Relaxed surfaces of Cs2AgIn3F12 (R-3m)

Miller indices refer to the conventional cell with roughly a = 8.1 Å, c = 18.8 Å. A slab's termination, or an adsorbate's site, needn't be the most stable one. Unless it was free, the lattice is the bulk crystal's, which may come from another functional.

A (0001) slab (4 Ag, 8 Cs, 48 F and 12 In atoms), relaxed in r2SCAN+rVV10 with the first 18 atoms held:
72
Lattice="7.9509 0 0 0 13.7713 0 0 0 28.3147" pbc="T T F"
F 0 2.302 13.191
F 1.982 5.734 13.191
F 5.969 5.734 13.191
F 3.975 9.188 13.191
F 1.994 12.62 13.191
F 5.957 12.62 13.191
Cs 3.975 2.295 13.26
Cs 0 9.181 13.26
Ag 0 4.59 14.157
Ag 3.975 11.476 14.157
Cs 0 0 15.055
F 1.982 3.446 15.124
F 5.969 3.446 15.124
F 0 6.879 15.124
Cs 3.975 6.886 15.055
F 1.994 10.332 15.124
F 5.957 10.332 15.124
F 3.975 13.764 15.124
Ag 0 0.095 8.702
Cs 3.975 3.426 8.789
F 0 2.275 9.122
F 2.164 5.568 9.191
F 5.787 5.568 9.191
F 3.975 9.27 9.192
F 1.649 12.367 9.168
F 6.302 12.367 9.168
Cs 0 9.439 9.309
F 3.975 13.129 11.008
F 1.496 0.812 11.071
F 6.455 0.812 11.071
F 0 6.357 11.112
In 0 2.303 11.174
F 1.596 3.633 11.199
F 6.355 3.633 11.199
In 1.993 5.725 11.174
In 5.958 5.725 11.174
F 2.365 7.782 11.194
F 5.585 7.782 11.194
In 3.975 9.14 11.162
In 1.98 12.539 11.178
In 5.971 12.539 11.178
F 3.975 5.024 11.341
F 2.353 10.5 11.26
F 5.597 10.5 11.26
F 0 11.863 11.36
F 3.975 4.204 16.955
F 0 11.043 16.974
In 1.995 3.527 17.137
In 5.956 3.527 17.137
F 1.622 5.566 17.055
F 6.329 5.566 17.055
F 1.61 8.284 17.121
F 6.341 8.284 17.121
In 1.983 10.341 17.141
In 5.968 10.341 17.141
F 2.38 12.433 17.116
F 5.571 12.433 17.116
In 3.975 13.764 17.14
F 2.48 1.484 17.244
F 5.471 1.484 17.244
In 0 6.927 17.152
F 3.975 9.709 17.203
F 0 2.937 17.307
Cs 3.975 6.628 19.006
F 2.326 3.7 19.147
F 5.625 3.7 19.147
F 0 6.797 19.123
F 1.811 10.499 19.124
F 6.14 10.499 19.124
F 3.975 0.02 19.193
Cs 0 12.641 19.525
Ag 3.975 2.2 19.613

A (0001) slab (6 Ag, 12 Cs, 72 F and 18 In atoms), relaxed in r2SCAN+rVV10 with the first 54 atoms held:
108
Lattice="7.9509 0 0 0 13.7713 0 0 0 34.2821" pbc="T T F"
F 0 2.302 13.191
F 1.982 5.734 13.191
F 5.969 5.734 13.191
F 3.975 9.188 13.191
F 1.994 12.62 13.191
F 5.957 12.62 13.191
Cs 3.975 2.295 13.26
Cs 0 9.181 13.26
Ag 0 4.59 14.157
Ag 3.975 11.476 14.157
Cs 0 0 15.055
F 1.982 3.446 15.124
F 5.969 3.446 15.124
F 0 6.879 15.124
Cs 3.975 6.886 15.055
F 1.994 10.332 15.124
F 5.957 10.332 15.124
F 3.975 13.764 15.124
In 3.975 0 17.141
F 2.408 1.39 17.137
F 5.543 1.39 17.137
F 0 2.78 17.145
In 1.988 3.443 17.141
In 5.963 3.443 17.141
F 3.975 4.106 17.137
F 1.568 5.496 17.145
F 6.383 5.496 17.145
In 0 6.886 17.141
F 1.568 8.276 17.137
F 6.383 8.276 17.137
F 3.975 9.666 17.145
In 1.988 10.328 17.141
In 5.963 10.328 17.141
F 0 10.991 17.137
F 2.408 12.381 17.145
F 5.543 12.381 17.145
Cs 0 0 19.227
F 3.975 0.007 19.158
F 1.994 3.439 19.158
F 5.957 3.439 19.158
F 0 6.893 19.158
Cs 3.975 6.886 19.227
F 1.982 10.325 19.158
F 5.969 10.325 19.158
Ag 3.975 2.295 20.125
Ag 0 9.181 20.125
Cs 0 4.59 21.022
Cs 3.975 11.476 21.022
F 1.994 1.151 21.091
F 5.957 1.151 21.091
F 3.975 4.583 21.091
F 1.982 8.037 21.091
F 5.969 8.037 21.091
F 0 11.469 21.091
Ag 0 0.097 8.702
Cs 3.975 3.421 8.791
F 0 2.277 9.122
F 2.165 5.569 9.191
F 5.785 5.569 9.191
F 3.975 9.268 9.192
F 1.649 12.366 9.168
F 6.302 12.366 9.168
Cs 0 9.441 9.305
F 3.975 13.13 11.005
F 1.496 0.812 11.068
F 6.455 0.812 11.068
F 0 6.36 11.113
In 0 2.303 11.176
F 1.595 3.635 11.198
F 6.356 3.635 11.198
In 1.993 5.725 11.173
In 5.958 5.725 11.173
F 2.365 7.783 11.196
F 5.586 7.783 11.196
In 3.975 9.14 11.162
In 1.981 12.54 11.179
In 5.97 12.54 11.179
F 3.975 5.026 11.341
F 2.353 10.499 11.26
F 5.598 10.499 11.26
F 0 11.861 11.359
F 0 1.91 22.923
F 3.975 8.745 22.941
F 2.353 3.272 23.023
F 5.598 3.272 23.023
In 1.981 1.231 23.103
In 5.97 1.231 23.103
In 3.975 4.631 23.12
F 2.365 5.988 23.086
F 5.586 5.988 23.086
In 1.993 8.046 23.109
In 5.958 8.046 23.109
F 1.595 10.137 23.084
F 6.356 10.137 23.084
In 0 11.468 23.106
F 0 7.412 23.169
F 1.496 12.96 23.214
F 6.455 12.96 23.214
F 3.975 0.641 23.277
Cs 0 4.33 24.977
F 1.649 1.405 25.114
F 6.302 1.405 25.114
F 3.975 4.503 25.09
F 2.165 8.202 25.091
F 5.785 8.202 25.091
F 0 11.495 25.16
Cs 3.975 10.35 25.492
Ag 0 13.674 25.58
